Relaxed structures from a DFT study of interstitial H in amorphous In-Sn-Zn oxide (In:Sn:Zn = 3:1:2)

They can include metastable forms and reference structures, such as a clean host or a free molecule. Learned potentials proposed many of the starting structures, and made any amorphous part.

A periodic cell (HIn30O85Sn10Zn20, charge +1), relaxed in r2SCAN:
146
Lattice="12.2567 0 0 0 12.2567 0 0 0 12.2567" pbc="T T T"
O 7.838 3.421 0.099
Zn 2.658 3.257 0.193
O 9.753 6.164 0.244
In 11.559 10.304 0.216
O 9.416 0.886 0.293
Zn 7.785 7.139 0.263
O 11.16 3.325 0.619
O 5.994 6.393 0.717
O 0.154 12.232 0.82
O 0.961 8.984 0.854
Sn 7.659 1.457 1.076
Sn 9.412 4.331 1.105
O 0.266 6.185 1.058
Sn 6.145 4.332 1.212
In 4.774 9.767 1.255
O 3.827 0.812 1.604
Zn 10.294 7.525 1.589
O 10.221 9.66 1.627
In 10.897 1.203 1.778
O 3.107 6.611 1.779
In 2.031 11.932 1.793
In 8.024 9.849 1.878
O 2.048 3.486 2.024
In 0.169 4.33 2.084
O 7.845 5.017 2.12
O 6.26 2.513 2.176
Sn 1.288 7.496 2.238
O 7.548 12.05 2.234
O 8.45 7.677 2.276
O 3.109 10.255 2.328
O 9.174 2.452 2.445
Zn 5.818 6.954 2.623
O 6.03 9.005 2.662
O 10.499 4.891 2.925
O 5.286 4.965 2.948
O 11.56 7.841 3.13
In 3.255 4.82 3.21
In 4.901 1.24 3.328
O 11.817 2.491 3.372
O 10.552 12.033 3.48
O 1.646 0.424 3.686
O 1.132 5.723 3.652
Zn 8.274 6.209 3.678
In 10.614 9.807 3.743
Zn 1.691 2.326 3.946
O 2.075 8.341 3.957
H 1.006 9.459 4.042
O 8.416 10.156 3.98
O 3.67 2.786 4.127
In 8.386 0.106 4.225
Sn 9.987 3.203 4.212
In 3.43 10.157 4.32
Zn 6.651 3.391 4.444
O 6.562 6.906 4.449
O 0.415 10.197 4.375
Zn 12.187 0.083 4.502
In 11.307 6.235 4.481
O 4.811 11.724 4.475
O 6.617 1.421 4.66
O 8.32 4.326 4.734
In 6.775 8.994 4.756
O 3.542 5.498 5.321
O 9.47 6.84 5.295
O 9.43 1.648 5.363
O 4.715 8.88 5.363
In 2.084 6.921 5.49
O 10.887 4.329 5.672
O 1.573 3 5.879
O 10.626 9.726 5.892
In 5.505 6.11 6.035
O 5.606 3.926 6.093
O 0.168 6.475 6.25
In 5.683 0.222 6.275
In 3.633 3.26 6.258
O 2.633 10.554 6.278
O 8.067 11.851 6.426
O 0.378 12.159 6.419
In 0.557 9.908 6.543
Zn 2.298 0.19 6.619
O 7.556 8.753 6.63
In 9.004 5.183 6.664
O 3.858 1.21 6.843
In 0.397 4.385 6.815
In 9.55 8.233 6.986
Zn 9.833 11.08 6.992
O 2.317 8.151 7.154
Sn 4.042 9.305 7.252
Sn 8.684 1.472 7.355
O 7.05 5.699 7.473
O 5.394 10.764 7.554
O 6.65 1.466 7.678
O 8.629 3.424 7.653
O 4.84 7.364 7.663
Zn 6.597 3.617 7.752
O 10.325 0.443 7.859
Zn 7.282 10.235 7.853
In 12.198 1.187 8.148
O 9.892 6.502 8.149
O 11.994 8.807 8.073
O 1.713 5.57 8.192
Zn 0.008 6.899 8.284
O 9.321 9.819 8.482
O 0.134 3.236 8.554
O 3.607 3.329 8.684
O 1.778 0.436 8.797
Zn 3.52 1.376 8.885
In 3.092 6.999 8.915
In 6.456 6.816 9.133
Zn 1.938 3.999 9.34
O 3.596 9.315 9.293
O 6.788 8.806 9.544
O 8.661 1.569 9.614
Zn 11.2 9.611 9.605
O 6.385 3.3 9.665
In 6.64 1.03 9.808
O 7.265 11.236 9.789
O 4.671 0.183 9.911
O 11.818 6.157 10.023
O 4.665 6.036 10.058
Zn 4.748 4.058 10.213
In 5.309 10.224 10.19
Zn 8.196 3.456 10.27
Sn 9.839 6.321 10.295
O 11.749 1.263 10.38
O 9.865 4.282 10.455
Sn 8.477 9.693 10.468
O 7.844 6.286 10.593
O 10.012 8.314 10.646
Zn 9.877 0.525 10.665
In 11.66 3.362 10.699
O 0.503 10.342 10.672
In 1.253 0.183 10.867
O 2.241 7.166 10.866
O 10.103 10.878 10.955
O 1.326 4.133 11.186
O 2.818 1.695 11.33
In 2.236 9.269 11.321
Zn 0.762 6.089 11.484
Sn 4.36 0.484 11.948
O 6.21 1.376 11.893
O 4.207 8.659 11.899
O 2.703 11.336 11.974
In 4.053 6.545 12.086
O 5.489 11.072 12.141
O 4.439 4.228 12.23
O 7.647 9.141 12.219

A periodic cell (HIn30O85Sn10Zn20, charge +1), relaxed in HSE06:
146
Lattice="12.2567 0 0 0 12.2567 0 0 0 12.2567" pbc="T T T"
O 7.837 3.424 0.115
Zn 2.655 3.265 0.186
O 9.711 6.137 0.235
Zn 7.788 7.133 0.216
In 11.553 10.321 0.238
O 9.424 0.911 0.312
O 11.13 3.358 0.616
O 6.009 6.38 0.679
O 0.146 12.23 0.844
O 0.946 8.988 0.878
Sn 7.661 1.459 1.084
Sn 9.388 4.328 1.139
O 0.216 6.211 1.056
Sn 6.132 4.332 1.223
In 4.768 9.768 1.26
O 3.846 0.795 1.594
Zn 10.29 7.498 1.595
O 10.23 9.657 1.643
O 3.04 6.591 1.734
In 10.889 1.2 1.804
In 2.042 11.941 1.783
In 8.042 9.829 1.877
O 2.02 3.505 2.019
O 6.245 2.504 2.148
In 0.149 4.352 2.061
O 7.821 5.007 2.14
Sn 1.263 7.491 2.241
O 7.59 12.052 2.234
O 8.446 7.667 2.28
O 3.125 10.282 2.343
O 9.174 2.47 2.453
Zn 5.883 6.956 2.591
O 6.045 9.015 2.643
O 10.492 4.9 2.937
O 5.232 5.024 2.885
In 3.233 4.846 3.187
O 11.548 7.837 3.15
In 4.89 1.267 3.32
O 11.8 2.506 3.355
O 10.558 12.023 3.499
O 1.625 0.444 3.65
O 1.121 5.731 3.634
Zn 8.283 6.199 3.696
In 10.612 9.795 3.755
Zn 1.683 2.344 3.92
O 2.067 8.34 3.944
O 8.416 10.143 3.974
O 3.668 2.804 4.104
H 1.007 9.45 4.06
In 8.4 0.086 4.225
Sn 10.004 3.207 4.215
In 3.427 10.179 4.327
O 0.411 10.178 4.398
Zn 12.211 0.051 4.512
In 11.314 6.232 4.493
O 6.561 6.902 4.453
O 4.75 11.781 4.49
Zn 6.742 3.306 4.594
O 6.611 1.379 4.656
In 6.78 8.978 4.742
O 8.346 4.324 4.752
O 9.4 1.661 5.341
O 3.548 5.511 5.3
O 9.481 6.823 5.308
O 4.73 8.922 5.347
In 2.094 6.929 5.474
O 10.899 4.324 5.677
O 1.583 3.044 5.855
O 10.627 9.706 5.902
In 5.508 6.09 6.024
O 5.593 3.914 6.115
In 3.626 3.252 6.224
O 0.193 6.464 6.238
In 5.656 0.226 6.279
O 2.633 10.534 6.288
O 8.089 11.852 6.418
O 0.388 12.148 6.443
O 7.555 8.765 6.614
In 0.554 9.918 6.551
Zn 2.313 0.156 6.692
In 9.021 5.177 6.68
In 0.407 4.391 6.819
O 3.851 1.228 6.861
In 9.524 8.231 6.976
Zn 9.84 11.074 7.004
O 2.356 8.129 7.142
Sn 4.06 9.289 7.238
Sn 8.683 1.46 7.342
O 7.052 5.692 7.463
O 5.392 10.763 7.534
O 8.617 3.404 7.614
O 4.855 7.353 7.637
O 6.661 1.444 7.672
O 10.335 0.466 7.828
Zn 6.606 3.614 7.775
Zn 7.283 10.243 7.844
O 9.89 6.515 8.134
O 12.054 8.837 8.097
In 12.195 1.19 8.166
O 1.706 5.591 8.205
Zn 0.033 6.921 8.284
O 0.137 3.231 8.542
O 9.322 9.81 8.479
O 3.599 3.351 8.709
O 1.773 0.449 8.812
Zn 3.517 1.408 8.91
In 3.106 7.011 8.914
In 6.457 6.825 9.11
Zn 1.92 4.015 9.341
O 3.636 9.3 9.271
O 6.787 8.805 9.547
O 8.663 1.554 9.609
Zn 11.205 9.583 9.629
O 6.393 3.279 9.678
In 6.652 1.022 9.805
O 7.264 11.226 9.778
O 4.681 0.201 9.913
O 11.807 6.198 10.026
O 4.672 6.057 10.054
Zn 4.764 4.075 10.211
In 5.311 10.234 10.164
Zn 8.206 3.439 10.298
Sn 9.837 6.313 10.275
O 11.758 1.265 10.388
O 9.881 4.281 10.379
O 7.852 6.282 10.543
Sn 8.476 9.688 10.458
O 9.986 8.301 10.631
Zn 9.877 0.52 10.687
In 11.649 3.357 10.709
O 0.501 10.339 10.709
In 1.255 0.176 10.873
O 2.243 7.177 10.855
O 10.095 10.866 10.968
O 1.297 4.133 11.19
O 2.819 1.678 11.349
In 2.217 9.258 11.371
Zn 0.758 6.102 11.482
Sn 4.368 0.476 11.943
O 6.236 1.326 11.895
O 4.166 8.647 11.941
O 2.692 11.338 11.978
In 4.056 6.546 12.088
O 5.454 11.044 12.114
O 4.442 4.233 12.226
O 7.675 9.146 12.215

A periodic cell (HIn30O85Sn10Zn20, charge +1), relaxed in r2SCAN:
146
Lattice="12.2567 0 0 0 12.2567 0 0 0 12.2567" pbc="T T T"
O 7.753 9.093 0.032
O 7.775 3.458 0.142
Zn 2.632 3.294 0.224
O 9.364 0.907 0.332
O 9.549 6.234 0.265
In 11.547 10.319 0.251
O 11.079 3.398 0.64
O 5.994 6.424 0.67
O 0.944 9.024 0.919
O 0.149 12.241 0.914
Sn 7.617 1.492 1.141
O 0.039 6.328 1.08
Sn 6.077 4.351 1.244
Sn 9.326 4.381 1.158
In 4.812 9.777 1.288
Zn 10.434 7.473 1.546
O 3.812 0.809 1.628
O 2.893 6.478 1.634
O 10.245 9.614 1.676
In 10.86 1.247 1.78
In 8.081 9.965 1.881
In 2.032 11.934 1.885
O 1.95 3.498 2.029
In 0.101 4.407 2.057
O 7.752 5.08 2.163
O 6.223 2.553 2.283
Sn 1.259 7.535 2.289
O 3.142 10.262 2.34
O 7.559 12.056 2.277
O 9.123 2.493 2.47
Zn 5.848 6.976 2.603
O 6.166 8.985 2.608
O 8.741 7.618 2.697
O 5.152 5.114 2.872
O 10.428 4.911 2.966
In 3.16 4.867 3.209
O 11.614 7.863 3.226
In 4.772 1.283 3.379
O 11.771 2.517 3.367
H 8.994 8.14 3.47
O 10.546 12.052 3.47
O 1.049 5.667 3.657
In 10.911 9.869 3.737
O 1.67 0.556 3.781
Zn 8.185 6.01 3.842
Zn 1.573 2.481 3.934
O 2.302 8.091 3.932
O 8.439 10.099 3.994
O 3.599 2.869 4.134
Sn 9.984 3.184 4.246
In 8.417 0.019 4.299
In 3.081 10.042 4.349
O 0.641 10.328 4.393
Zn 12.176 0.065 4.521
In 11.275 6.23 4.521
O 6.528 6.915 4.469
Zn 6.723 3.154 4.597
O 4.28 11.916 4.638
O 6.547 1.216 4.674
O 8.284 4.243 4.806
In 6.747 9 4.795
O 4.713 9.06 5.328
O 9.372 1.64 5.381
O 3.509 5.453 5.379
O 9.443 6.811 5.366
In 2.048 6.876 5.57
O 10.851 4.319 5.712
Zn 2.449 0.269 5.802
O 1.507 3.073 5.879
O 10.68 9.754 5.869
In 5.481 6.039 6.012
O 5.597 3.849 6.088
In 5.53 0.236 6.33
In 3.565 3.315 6.288
O 0.126 6.476 6.292
O 0.481 0.024 6.391
O 2.64 10.605 6.392
In 0.601 10.009 6.542
O 8.169 11.815 6.498
In 9.006 5.17 6.741
O 7.56 8.765 6.673
O 3.744 1.269 6.851
In 0.343 4.404 6.89
In 9.577 8.271 6.982
Zn 9.973 11.111 7.03
O 2.335 8.163 7.161
Sn 4.051 9.349 7.237
Sn 8.704 1.441 7.423
O 7.018 5.657 7.449
O 4.847 7.382 7.6
O 5.431 10.784 7.606
O 6.649 1.429 7.681
O 8.612 3.402 7.693
Zn 6.576 3.578 7.766
Zn 7.364 10.343 7.813
O 10.405 0.487 7.901
In 0.073 1.18 8.128
O 12.01 8.863 8.063
O 1.709 5.606 8.216
O 9.887 6.53 8.158
Zn 0.054 6.969 8.323
O 9.355 9.849 8.494
O 0.15 3.237 8.61
O 3.565 3.317 8.711
Zn 3.408 1.307 8.825
In 3.096 7.056 8.923
O 1.734 0.38 8.996
In 6.423 6.867 9.041
O 3.638 9.298 9.292
Zn 1.932 4.044 9.395
O 8.639 1.573 9.643
O 6.79 8.799 9.648
Zn 11.223 9.623 9.626
O 6.365 3.29 9.684
In 6.615 1.059 9.845
O 7.281 11.258 9.794
O 4.655 0.218 9.923
O 4.654 6.058 10.036
O 11.815 6.189 10.041
In 5.314 10.283 10.138
Zn 4.717 4.065 10.197
Zn 8.175 3.498 10.278
Sn 9.835 6.333 10.26
O 7.823 6.219 10.443
O 11.706 1.304 10.485
O 9.852 4.309 10.466
Sn 8.483 9.714 10.476
O 10 8.317 10.638
Zn 9.87 0.551 10.702
In 11.644 3.382 10.724
O 0.477 10.338 10.737
O 2.204 7.212 10.862
In 1.199 0.23 10.989
O 10.079 10.897 11.012
O 1.291 4.2 11.243
O 2.795 1.722 11.409
In 2.229 9.299 11.39
Zn 0.736 6.154 11.538
Sn 4.324 0.485 11.964
O 6.181 1.384 11.954
O 4.166 8.648 11.979
O 2.678 11.353 12.034
In 4.015 6.544 12.07
O 5.48 11.066 12.125
O 4.42 4.245 12.223
Zn 7.657 7.119 12.211

A periodic cell (HIn30O85Sn10Zn20, charge +1), relaxed in HSE06:
146
Lattice="12.2567 0 0 0 12.2567 0 0 0 12.2567" pbc="T T T"
O 7.776 9.104 0.029
O 7.782 3.462 0.149
Zn 2.627 3.303 0.216
O 9.373 0.925 0.347
O 9.541 6.209 0.263
In 11.536 10.337 0.279
O 11.059 3.424 0.639
O 6.003 6.409 0.654
O 0.141 12.239 0.943
O 0.921 9.014 0.957
Sn 7.618 1.494 1.136
O 0.032 6.329 1.078
Sn 6.074 4.346 1.248
Sn 9.315 4.38 1.181
In 4.798 9.784 1.293
O 3.847 0.77 1.629
O 2.866 6.468 1.627
Zn 10.429 7.454 1.553
O 10.247 9.622 1.698
In 10.848 1.24 1.807
In 8.085 9.972 1.874
In 2.044 11.95 1.884
O 1.933 3.511 2.028
In 0.087 4.416 2.046
O 6.203 2.531 2.22
O 7.74 5.07 2.171
Sn 1.243 7.514 2.3
O 7.592 12.064 2.272
O 3.146 10.282 2.354
O 9.121 2.508 2.472
Zn 5.862 6.97 2.586
O 6.163 8.989 2.588
O 8.737 7.609 2.693
O 5.126 5.125 2.835
O 10.425 4.913 2.975
In 3.152 4.874 3.196
O 11.607 7.854 3.24
In 4.775 1.305 3.372
O 11.749 2.521 3.361
H 8.976 8.153 3.45
O 10.541 12.042 3.49
O 1.04 5.668 3.642
O 1.655 0.568 3.762
In 10.918 9.857 3.75
Zn 1.569 2.491 3.92
Zn 8.184 6.008 3.85
O 2.28 8.093 3.934
O 8.412 10.096 3.983
O 3.603 2.879 4.121
Sn 9.985 3.192 4.245
In 8.421 0.008 4.297
In 3.081 10.033 4.348
O 0.627 10.328 4.414
Zn 12.185 0.056 4.527
In 11.278 6.226 4.529
O 6.517 6.912 4.467
O 4.255 11.949 4.642
O 6.533 1.202 4.671
Zn 6.779 3.108 4.742
O 8.296 4.247 4.819
In 6.739 8.99 4.776
O 4.718 9.078 5.315
O 9.332 1.657 5.358
O 3.521 5.464 5.362
O 9.45 6.796 5.371
In 2.063 6.877 5.568
O 10.856 4.314 5.713
Zn 2.463 0.258 5.791
O 1.519 3.117 5.86
O 10.675 9.732 5.876
In 5.488 6.037 6.017
O 5.583 3.855 6.128
In 5.503 0.247 6.331
In 3.561 3.318 6.265
O 0.149 6.462 6.281
O 0.498 0.029 6.403
O 2.645 10.581 6.38
In 0.604 10.034 6.546
O 8.194 11.823 6.491
O 7.55 8.783 6.648
In 9.017 5.167 6.749
O 3.735 1.289 6.854
In 0.346 4.408 6.891
In 9.539 8.269 6.964
Zn 9.977 11.102 7.044
O 2.373 8.141 7.157
Sn 4.066 9.337 7.223
Sn 8.707 1.433 7.413
O 7.027 5.663 7.449
O 4.866 7.375 7.586
O 5.429 10.788 7.572
O 6.66 1.413 7.671
O 8.606 3.386 7.657
Zn 6.589 3.584 7.794
Zn 7.366 10.358 7.795
O 10.418 0.508 7.865
In 0.075 1.179 8.138
O 9.877 6.546 8.142
O 12.077 8.911 8.085
O 1.712 5.624 8.223
Zn 0.083 7.003 8.31
O 9.354 9.835 8.488
O 0.148 3.231 8.596
O 3.559 3.325 8.737
Zn 3.402 1.321 8.833
In 3.112 7.069 8.93
O 1.724 0.397 9.018
In 6.426 6.874 9.036
O 3.688 9.285 9.263
Zn 1.915 4.055 9.385
O 8.643 1.557 9.63
Zn 11.229 9.598 9.649
O 6.377 3.275 9.699
O 6.791 8.797 9.657
In 6.623 1.051 9.834
O 7.282 11.249 9.778
O 4.662 0.228 9.924
O 4.661 6.074 10.038
O 11.808 6.242 10.031
In 5.32 10.295 10.107
Zn 4.731 4.076 10.195
Sn 9.838 6.334 10.236
Zn 8.191 3.479 10.305
O 9.873 4.313 10.4
O 7.837 6.23 10.419
O 11.713 1.302 10.499
Sn 8.481 9.709 10.466
O 9.978 8.309 10.625
Zn 9.873 0.546 10.719
In 11.635 3.369 10.732
O 0.471 10.329 10.785
O 2.21 7.221 10.86
In 1.202 0.22 10.999
O 10.069 10.885 11.023
O 1.265 4.195 11.237
O 2.794 1.698 11.449
Zn 0.73 6.158 11.524
In 2.2 9.283 11.465
O 6.209 1.329 11.94
Sn 4.333 0.472 11.962
O 4.117 8.629 12.036
O 2.667 11.35 12.046
In 4.017 6.54 12.08
O 5.444 11.034 12.098
O 4.424 4.25 12.222
Zn 7.664 7.12 12.192

A periodic cell (HIn30O85Sn10Zn20, charge +1), relaxed in r2SCAN:
146
Lattice="12.2567 0 0 0 12.2567 0 0 0 12.2567" pbc="T T T"
O 7.731 9.124 0.031
Zn 2.638 3.309 0.229
O 7.764 3.491 0.166
O 9.364 0.943 0.338
O 9.543 6.235 0.25
In 11.55 10.345 0.273
O 11.076 3.418 0.648
O 5.991 6.453 0.69
O 0.151 0.004 0.925
O 0.944 9.039 0.937
O 0.047 6.344 1.09
Sn 7.611 1.494 1.157
Sn 9.324 4.397 1.175
Sn 6.09 4.381 1.264
In 4.832 9.803 1.283
Zn 10.464 7.491 1.53
O 3.814 0.816 1.635
O 2.907 6.506 1.658
O 10.254 9.612 1.678
In 10.854 1.254 1.798
In 8.097 9.896 1.925
In 2.034 11.938 1.895
O 1.943 3.505 2.029
H 8.199 7.037 1.974
In 0.097 4.419 2.065
O 7.765 5.14 2.2
O 6.229 2.579 2.3
Sn 1.26 7.554 2.309
O 3.151 10.264 2.337
O 7.559 12.047 2.276
O 9.117 2.515 2.482
Zn 5.731 6.999 2.643
O 8.678 7.636 2.568
O 6.139 8.978 2.63
O 5.134 5.126 2.882
O 10.428 4.928 2.979
In 3.142 4.861 3.217
O 11.601 7.856 3.232
In 4.773 1.3 3.383
O 11.769 2.537 3.371
O 10.527 12.055 3.47
O 1.053 5.678 3.668
O 1.658 0.545 3.792
In 10.824 9.826 3.77
Zn 1.55 2.471 3.949
Zn 8.218 6.076 3.93
O 2.309 8.106 3.951
O 8.447 10.12 4.021
O 3.577 2.868 4.139
In 8.413 0.033 4.294
Sn 9.983 3.196 4.258
In 3.133 10.042 4.345
O 0.581 10.301 4.391
Zn 12.166 0.009 4.518
In 11.273 6.24 4.535
O 6.517 6.914 4.474
Zn 6.741 3.158 4.61
O 4.285 11.929 4.637
O 6.546 1.224 4.679
O 8.288 4.258 4.824
In 6.803 8.98 4.812
O 4.754 9.073 5.334
O 9.361 1.653 5.389
O 3.5 5.449 5.386
O 9.446 6.81 5.397
In 2.046 6.878 5.579
O 10.854 4.324 5.726
Zn 2.439 0.264 5.803
O 1.497 3.067 5.896
O 10.661 9.744 5.903
In 5.473 6.025 6.01
O 5.59 3.841 6.089
In 5.526 0.242 6.334
In 3.557 3.311 6.294
O 0.125 6.483 6.304
O 0.476 0.007 6.396
O 2.643 10.596 6.369
In 0.601 9.989 6.532
O 8.175 11.822 6.508
O 7.555 8.752 6.72
In 9.018 5.165 6.769
O 3.735 1.266 6.854
In 0.345 4.411 6.904
In 9.579 8.273 7.021
Zn 9.987 11.125 7.045
O 2.336 8.171 7.163
Sn 4.056 9.351 7.232
Sn 8.702 1.444 7.431
O 7.016 5.652 7.439
O 4.838 7.378 7.588
O 5.429 10.79 7.615
O 6.645 1.433 7.686
O 8.605 3.402 7.711
Zn 6.568 3.577 7.771
Zn 7.372 10.371 7.808
O 10.409 0.503 7.909
In 0.081 1.185 8.121
O 12.015 8.865 8.08
O 1.708 5.616 8.23
O 9.896 6.529 8.181
Zn 0.05 6.971 8.34
O 9.359 9.868 8.514
O 0.156 3.241 8.621
O 3.57 3.328 8.713
Zn 3.408 1.319 8.83
In 3.094 7.07 8.932
O 1.735 0.389 9.004
In 6.421 6.887 9.003
O 3.643 9.298 9.285
Zn 1.936 4.049 9.403
Zn 11.228 9.626 9.644
O 8.634 1.576 9.652
O 6.361 3.295 9.691
O 6.785 8.786 9.704
O 7.274 11.264 9.779
O 4.653 0.232 9.926
In 6.611 1.068 9.853
O 4.66 6.077 10.039
O 11.816 6.197 10.062
In 5.309 10.293 10.13
Zn 4.722 4.086 10.205
Zn 8.171 3.51 10.281
Sn 9.838 6.334 10.287
O 7.813 6.197 10.404
O 11.708 1.314 10.495
O 9.853 4.307 10.453
Sn 8.486 9.743 10.482
O 9.985 8.325 10.645
Zn 9.874 0.569 10.714
In 11.646 3.39 10.735
O 0.476 10.345 10.754
O 2.206 7.224 10.874
In 1.198 0.242 10.996
O 10.081 10.915 11.03
O 1.295 4.211 11.25
O 2.797 1.738 11.412
In 2.227 9.31 11.414
Zn 0.743 6.161 11.55
Sn 4.322 0.501 11.968
O 6.18 1.401 11.964
O 4.169 8.661 11.986
O 2.676 11.367 12.042
In 4.009 6.556 12.076
Zn 7.544 7.189 12.055
O 5.477 11.085 12.112
O 4.427 4.269 12.236

A periodic cell (HIn30O85Sn10Zn20, charge +1), relaxed in HSE06:
146
Lattice="12.2567 0 0 0 12.2567 0 0 0 12.2567" pbc="T T T"
O 7.75 9.132 0.026
Zn 2.632 3.318 0.223
O 7.769 3.495 0.171
O 9.538 6.211 0.246
In 11.538 10.361 0.299
O 9.371 0.964 0.353
O 11.059 3.444 0.646
O 6 6.438 0.671
O 0.143 0 0.955
O 0.921 9.028 0.974
O 0.044 6.344 1.089
Sn 7.611 1.494 1.15
Sn 9.315 4.394 1.193
Sn 6.089 4.375 1.263
In 4.817 9.808 1.288
Zn 10.463 7.477 1.536
O 3.848 0.776 1.637
O 2.883 6.499 1.654
O 10.254 9.618 1.699
In 10.84 1.246 1.824
In 8.101 9.894 1.919
In 2.044 11.952 1.896
O 1.928 3.521 2.03
H 8.219 6.992 1.979
In 0.084 4.427 2.056
O 6.211 2.558 2.238
O 7.756 5.139 2.198
Sn 1.245 7.535 2.322
O 7.587 12.056 2.27
O 3.154 10.283 2.352
O 9.114 2.534 2.482
Zn 5.756 6.991 2.624
O 8.672 7.621 2.555
O 6.137 8.983 2.61
O 5.116 5.132 2.846
O 10.427 4.93 2.987
In 3.139 4.87 3.205
O 11.595 7.847 3.244
In 4.777 1.32 3.376
O 11.747 2.54 3.364
O 10.517 12.053 3.488
O 1.048 5.682 3.654
O 1.645 0.558 3.776
In 10.821 9.816 3.783
Zn 1.549 2.482 3.935
Zn 8.216 6.074 3.94
O 2.283 8.114 3.956
O 8.423 10.12 4.009
O 3.587 2.878 4.126
In 8.414 0.026 4.289
Sn 9.983 3.205 4.256
In 3.145 10.032 4.344
O 0.551 10.307 4.409
Zn 12.172 0.007 4.522
In 11.278 6.236 4.542
O 6.508 6.913 4.474
O 4.264 11.956 4.64
O 6.53 1.214 4.676
Zn 6.789 3.119 4.745
O 8.299 4.264 4.834
In 6.796 8.975 4.792
O 4.762 9.085 5.325
O 9.319 1.672 5.366
O 3.516 5.464 5.367
O 9.454 6.796 5.401
In 2.061 6.88 5.577
O 10.859 4.319 5.726
Zn 2.451 0.252 5.79
O 1.513 3.118 5.871
O 10.649 9.722 5.912
In 5.481 6.028 6.018
O 5.577 3.851 6.129
In 5.5 0.254 6.334
In 3.556 3.315 6.27
O 0.147 6.468 6.292
O 0.493 0.015 6.407
O 2.644 10.569 6.352
In 0.597 10.016 6.529
O 8.193 11.831 6.499
O 7.547 8.773 6.692
In 9.03 5.163 6.777
O 3.725 1.284 6.854
In 0.348 4.414 6.904
In 9.54 8.27 7.005
Zn 9.981 11.113 7.059
O 2.375 8.146 7.163
Sn 4.069 9.339 7.221
Sn 8.703 1.438 7.42
O 7.028 5.663 7.44
O 4.859 7.373 7.58
O 5.425 10.797 7.58
O 6.654 1.421 7.676
O 8.6 3.389 7.676
Zn 6.583 3.586 7.798
Zn 7.369 10.384 7.792
O 10.418 0.523 7.871
In 0.08 1.181 8.133
O 12.081 8.913 8.097
O 1.709 5.633 8.236
O 9.887 6.545 8.165
Zn 0.075 7.005 8.326
O 9.356 9.853 8.51
O 0.154 3.233 8.605
O 3.563 3.333 8.739
Zn 3.401 1.33 8.836
In 3.108 7.081 8.939
O 1.724 0.405 9.026
In 6.423 6.891 9.006
O 3.692 9.287 9.258
Zn 1.919 4.059 9.392
O 8.636 1.561 9.64
O 6.374 3.283 9.706
O 6.787 8.787 9.706
Zn 11.234 9.6 9.664
In 6.618 1.061 9.842
O 7.272 11.255 9.766
O 4.658 0.242 9.928
O 4.664 6.09 10.042
O 11.809 6.253 10.052
In 5.316 10.302 10.106
Zn 4.735 4.094 10.203
Zn 8.188 3.49 10.307
Sn 9.84 6.335 10.268
O 9.875 4.312 10.392
O 7.827 6.212 10.387
O 11.713 1.311 10.509
Sn 8.483 9.738 10.473
O 9.964 8.319 10.635
Zn 9.874 0.563 10.73
In 11.637 3.376 10.742
O 0.469 10.336 10.801
O 2.212 7.232 10.874
In 1.2 0.232 11.007
O 10.069 10.902 11.042
O 1.27 4.204 11.244
O 2.794 1.713 11.454
Zn 0.737 6.164 11.536
In 2.198 9.293 11.488
O 6.205 1.348 11.95
Sn 4.33 0.488 11.966
O 4.123 8.644 12.038
In 4.011 6.552 12.086
Zn 7.563 7.186 12.053
O 5.441 11.054 12.088
O 2.664 11.364 12.055
O 4.429 4.273 12.235
